Relaxed structures: Cmc21 Si2N2O(110) on P42/mnm TiO2(110)

3 cells of Si2N2O(110) on 4 of TiO2(110), with [1-12] along [1-11]; the film is strained by +3.3% and −2.1% in the plane and −1.0% along its normal. The learned potential PET-MAD placed the film on the substrate, for up to three pairs of terminations. DFT then relaxed up to 6 Å on each side of the interface, with the rest of the substrate held and the rest of the film rigid, and the same atoms of each slab alone.

The strained slab of Cmc21 Si2N2O(110) alone (48 N, 24 O and 48 Si atoms), relaxed in r2SCAN+rVV10:
120
Lattice="2.9574 6.4877 0 -8.8722 6.4877 0 0 0 30.24" pbc="T T F"
N -0.5 5.633 6.636
N -7.401 7.796 6.636
N -2.472 9.958 6.636
Si 0.505 2.51 7.066
Si -1.467 6.835 7.066
Si -3.438 11.16 7.066
O -1.093 2.434 7.182
O -3.064 6.759 7.182
O -5.036 11.084 7.182
N 1.243 3.837 7.794
N -5.657 5.999 7.793
N -0.728 8.162 7.794
Si 0.319 5.269 8.045
Si -6.582 7.432 8.045
Si -1.652 9.594 8.045
Si -2.03 1.623 8.289
Si -4.001 5.948 8.289
Si -5.973 10.273 8.289
N -3.486 4.348 8.586
N 1.443 6.51 8.585
N -5.458 8.673 8.586
O -0.807 4.997 9.244
O -7.707 7.16 9.244
O -2.778 9.322 9.244
Si -2.145 4.171 9.687
Si 2.784 6.334 9.687
Si -4.116 8.497 9.687
N -1.838 2.486 9.758
N -3.809 6.812 9.758
N -5.781 11.136 9.758
N -2.618 4.745 11.238
N 2.311 6.907 11.238
N -4.59 9.07 11.238
Si -1.699 1.762 11.313
Si -3.67 6.087 11.313
Si -5.642 10.412 11.313
O -5.171 5.706 11.825
O -0.242 7.868 11.825
O -7.143 10.031 11.825
N -0.936 2.892 12.387
N -2.908 7.217 12.387
N -4.879 11.542 12.387
Si -1.846 4.306 12.717
Si -8.747 6.468 12.717
Si -3.818 8.631 12.717
Si 0.719 2.841 12.898
Si -6.182 5.004 12.898
Si -1.253 7.166 12.898
N -0.78 5.557 13.232
N -7.681 7.719 13.232
N -2.751 9.882 13.232
O -3.05 4.05 13.791
O 1.879 6.213 13.791
O -5.022 8.376 13.791
Si -4.356 3.212 14.306
Si 0.573 5.374 14.306
Si -6.328 7.537 14.306
N 0.879 3.698 14.383
N -6.021 5.86 14.383
N -1.092 8.023 14.383
Si 1.028 2.969 15.93
N -4.808 3.797 15.856
Si -5.872 5.132 15.93
N 0.121 5.96 15.856
Si -0.943 7.295 15.93
N -6.779 8.123 15.856
O -0.471 2.578 16.446
O -2.443 6.903 16.446
O -4.415 11.228 16.446
N 1.792 4.089 17.008
N -5.109 6.252 17.008
N -0.18 8.414 17.008
Si -4.047 3.34 17.338
Si 0.882 5.503 17.338
Si -6.019 7.665 17.338
Si -1.482 1.875 17.519
Si -3.454 6.201 17.519
Si -5.426 10.526 17.519
N -2.981 4.591 17.853
N 1.948 6.754 17.853
N -4.952 8.916 17.853
O -0.322 5.247 18.412
O -7.223 7.41 18.412
O -2.294 9.572 18.412
Si -1.627 4.412 18.922
Si -8.527 6.574 18.922
Si -3.598 8.737 18.922
N -1.303 2.741 18.996
N -3.275 7.066 18.996
N -5.246 11.391 18.996
N -0.115 0.67 20.473
Si -1.18 2.013 20.547
N -2.086 4.995 20.473
Si -3.151 6.338 20.547
N -4.058 9.32 20.473
Si -5.123 10.663 20.547
O -4.668 5.936 21.003
O 0.261 8.098 21.003
O -6.639 10.261 21.003
N -0.417 3.133 21.64
N -2.388 7.458 21.64
N -4.36 11.783 21.64
Si -1.297 4.568 21.94
Si -8.197 6.73 21.94
Si -3.268 8.893 21.94
Si 1.254 3.135 22.191
Si -5.646 5.298 22.191
Si -0.717 7.46 22.191
N -0.232 5.831 22.434
N -7.132 7.993 22.434
N -2.203 10.156 22.434
O -2.54 4.453 23.038
O 2.389 6.616 23.038
O -4.511 8.778 23.038
Si -3.681 3.335 23.16
Si 1.248 5.498 23.16
Si -5.653 7.66 23.16
N 1.509 3.982 23.608
N -5.392 6.145 23.608
N -0.463 8.307 23.608
